Relaxed structures: R-3c Ga2O3(01-12) on F-43m BeS(110)

2 cells of Ga2O3(01-12) on 3 of BeS(110), with [2-1-10] along [001]; the film is strained by −2.4% and −3.0% in the plane and +3.3% along its normal. The learned potential PET-MAD placed the film on the substrate, for up to three pairs of terminations. DFT then relaxed up to 6 Å on each side of the interface, with the rest of the substrate held and the rest of the film rigid, and the same atoms of each slab alone.

The interface (33 Be, 40 Ga, 60 O and 33 S atoms), relaxed in r2SCAN+rVV10:
166
Lattice="0 4.8647 0 -10.3196 0 0 0 0 50.4" pbc="T T F"
S -8.602 3.59 7.034
S -5.162 3.59 7.034
S -1.722 3.59 7.034
Be -6.882 4.526 7.525
Be -3.442 4.526 7.525
Be -0.002 4.526 7.525
S -10.318 1.22 8.842
S -6.878 1.22 8.842
S -3.438 1.22 8.842
Be -8.598 2.434 8.784
Be -5.158 2.434 8.784
Be -1.718 2.434 8.784
S -8.599 3.641 10.54
S -5.159 3.641 10.54
S -1.72 3.641 10.54
Be -6.879 4.861 10.57
Be -3.439 4.861 10.57
Be 0.001 4.861 10.57
S -6.88 1.216 12.264
S -3.44 1.216 12.264
S 0 1.216 12.264
Be -8.6 2.432 12.264
Be -5.16 2.432 12.264
Be -1.72 2.432 12.264
Be -6.88 0 13.983
Be -3.44 0 13.983
Be 0 0 13.983
S -8.6 3.648 13.983
S -5.16 3.648 13.983
S -1.72 3.648 13.983
S -6.88 1.216 15.703
S -3.44 1.216 15.703
S 0 1.216 15.703
Be -8.6 2.432 15.703
Be -5.16 2.432 15.703
Be -1.72 2.432 15.703
Be -6.88 0 17.423
Be -3.44 0 17.423
Be 0 0 17.423
S -8.6 3.648 17.423
S -5.16 3.648 17.423
S -1.72 3.648 17.423
S -6.88 1.216 19.143
S -3.44 1.216 19.143
S 0 1.216 19.143
Be -8.6 2.432 19.143
Be -5.16 2.432 19.143
Be -1.72 2.432 19.143
S -8.61 3.665 20.806
Be -6.867 4.824 20.809
Be -3.427 0.029 20.924
S -5.141 3.648 20.852
S -1.728 3.641 20.906
Be -0.025 4.864 20.862
Be -8.579 2.381 22.424
S -6.894 1.188 22.47
Be -5.196 2.392 22.536
S -10.297 1.23 22.574
S -3.452 1.255 22.702
Be -1.705 2.457 22.69
S -8.517 3.492 24.129
Be -6.94 0.13 24.242
S -5.264 3.622 24.218
Be -10.025 0.057 24.285
S -1.696 3.828 24.358
Be -3.611 4.855 24.496
O -6.94 0.933 25.63
O -9.622 0.592 25.715
O -4.093 0.481 25.971
Ga -8.524 2.095 26.003
O -1.594 1.387 26.358
Ga -5.827 4.442 26.391
Ga -0.874 4.54 26.467
Ga -3.29 2.015 26.653
O -9.895 3.093 27.132
O -7.335 3.388 27.111
O -4.787 2.985 27.282
O -2.238 3.567 27.404
Ga -0.956 2.069 28.041
Ga -6.269 2.053 28.09
Ga -8.753 4.373 28.056
Ga -3.648 4.46 28.187
O -5.502 0.325 28.328
O -0.236 0.353 28.425
O -8.018 1.209 28.358
O -2.966 1.29 28.508
O -6.388 2.758 29.842
O -8.937 3.668 29.831
O -1.19 2.748 29.851
O -3.822 3.712 29.914
Ga -8.214 1.958 30.144
Ga -3.027 2.013 30.226
Ga -5.637 4.458 30.188
Ga -0.45 4.46 30.164
O -7.061 0.532 30.992
O -1.889 0.526 31.014
O -9.629 1.037 31.007
O -4.492 1.056 31.003
Ga -5.909 1.995 31.823
Ga -0.749 1.995 31.823
Ga -8.489 4.446 31.823
Ga -3.329 4.446 31.823
O -7.74 2.74 32.15
O -2.58 2.74 32.15
O -5.16 3.702 32.151
O 0 3.702 32.151
O -8.638 0.31 33.606
O -3.478 0.31 33.606
O -6.057 1.272 33.606
O -0.897 1.272 33.606
Ga -7.887 2.017 33.934
Ga -2.728 2.017 33.934
Ga -5.307 4.433 33.934
Ga -0.147 4.433 33.934
O -9.321 2.961 34.754
O -4.161 2.961 34.754
O -6.741 3.482 34.753
O -1.582 3.482 34.753
Ga -5.595 2.013 35.574
Ga -0.435 2.013 35.574
Ga -8.175 4.427 35.574
Ga -3.015 4.427 35.574
O -10.006 0.307 35.901
O -4.846 0.307 35.901
O -7.426 1.27 35.902
O -2.266 1.27 35.902
O -5.744 2.742 37.357
O -0.584 2.742 37.357
O -8.323 3.704 37.357
O -3.163 3.704 37.357
Ga -7.573 2 37.685
Ga -2.413 2 37.685
Ga -10.153 4.449 37.685
Ga -4.994 4.449 37.685
O -6.427 0.529 38.505
O -1.267 0.529 38.505
O -9.007 1.05 38.504
O -3.848 1.05 38.504
Ga -5.279 1.999 39.317
Ga -0.12 1.999 39.317
Ga -7.859 4.447 39.318
Ga -2.7 4.447 39.318
O -7.105 2.746 39.669
O -1.945 2.746 39.669
O -9.684 3.697 39.67
O -4.524 3.697 39.67
O -7.988 0.326 41.072
O -2.828 0.326 41.072
O -5.406 1.257 41.071
O -0.246 1.257 41.071
Ga -7.244 2.051 41.472
Ga -2.084 2.051 41.472
Ga -9.825 4.395 41.472
Ga -4.665 4.395 41.472
O -8.704 2.939 42.313
O -3.544 2.939 42.313
O -6.125 3.506 42.311
O -0.966 3.506 42.311
Ga -10.125 1.848 42.945
Ga -4.965 1.848 42.945
Ga -7.545 4.599 42.944
Ga -2.386 4.599 42.944
O -9.283 0.266 43.375
O -4.123 0.266 43.375
O -6.701 1.314 43.378
O -1.541 1.314 43.378

The strained slab of R-3c Ga2O3(01-12) alone (40 Ga and 60 O atoms), relaxed in r2SCAN+rVV10:
100
Lattice="0 4.8647 0 -10.3196 0 0 0 0 30.24" pbc="T T F"
O -9.35 0.255 6.52
O -4.189 0.255 6.52
O -6.769 1.288 6.52
O -1.61 1.288 6.52
Ga -8.507 1.835 6.937
Ga -3.347 1.835 6.937
Ga -5.927 4.573 6.937
Ga -0.767 4.573 6.937
O -9.937 2.924 7.566
O -4.777 2.924 7.566
O -7.356 3.483 7.567
O -2.197 3.483 7.566
Ga -6.234 2.027 8.406
Ga -1.074 2.027 8.406
Ga -8.814 4.38 8.406
Ga -3.654 4.38 8.406
O -5.498 0.303 8.813
O -0.338 0.303 8.813
O -8.078 1.24 8.813
O -2.918 1.24 8.813
O -6.37 2.727 10.205
O -1.21 2.727 10.205
O -8.95 3.68 10.205
O -3.791 3.681 10.205
Ga -8.197 1.982 10.563
Ga -3.037 1.982 10.563
Ga -5.617 4.426 10.563
Ga -0.457 4.426 10.563
O -7.049 0.511 11.381
O -1.889 0.511 11.381
O -9.629 1.032 11.38
O -4.469 1.032 11.38
Ga -5.901 1.978 12.184
Ga -0.742 1.978 12.184
Ga -8.482 4.429 12.184
Ga -3.322 4.429 12.184
O -7.733 2.723 12.51
O -2.573 2.723 12.51
O -10.312 3.686 12.511
O -5.153 3.686 12.511
O -8.631 0.293 13.966
O -3.471 0.293 13.966
O -6.05 1.256 13.967
O -0.89 1.256 13.967
Ga -7.88 2 14.295
Ga -2.72 2 14.295
Ga -5.299 4.416 14.295
Ga -0.14 4.416 14.295
O -9.313 2.945 15.115
O -4.154 2.945 15.115
O -6.734 3.466 15.113
O -1.574 3.466 15.113
Ga -5.588 1.997 15.935
Ga -0.428 1.997 15.935
Ga -8.167 4.411 15.935
Ga -3.007 4.411 15.935
O -9.999 0.291 16.261
O -4.839 0.291 16.261
O -7.418 1.253 16.262
O -2.259 1.253 16.262
O -5.737 2.726 17.718
O -0.577 2.726 17.718
O -8.316 3.688 17.718
O -3.156 3.688 17.718
Ga -7.565 1.984 18.046
Ga -2.405 1.984 18.046
Ga -10.146 4.433 18.046
Ga -4.986 4.433 18.046
O -6.419 0.512 18.866
O -1.26 0.512 18.866
O -9 1.033 18.865
O -3.84 1.033 18.865
Ga -5.272 1.983 19.677
Ga -0.112 1.983 19.677
Ga -7.852 4.431 19.679
Ga -2.692 4.431 19.679
O -7.098 2.729 20.03
O -1.938 2.729 20.03
O -9.677 3.681 20.031
O -4.517 3.681 20.031
O -7.98 0.31 21.433
O -2.82 0.31 21.433
O -5.398 1.241 21.431
O -0.238 1.241 21.431
Ga -7.237 2.035 21.833
Ga -2.077 2.035 21.833
Ga -9.818 4.378 21.832
Ga -4.658 4.378 21.832
O -8.696 2.922 22.674
O -3.536 2.922 22.674
O -6.118 3.49 22.671
O -0.958 3.49 22.671
Ga -10.117 1.831 23.305
Ga -4.958 1.831 23.305
Ga -7.538 4.583 23.305
Ga -2.378 4.583 23.305
O -9.275 0.249 23.736
O -4.115 0.249 23.736
O -6.693 1.298 23.738
O -1.533 1.298 23.738
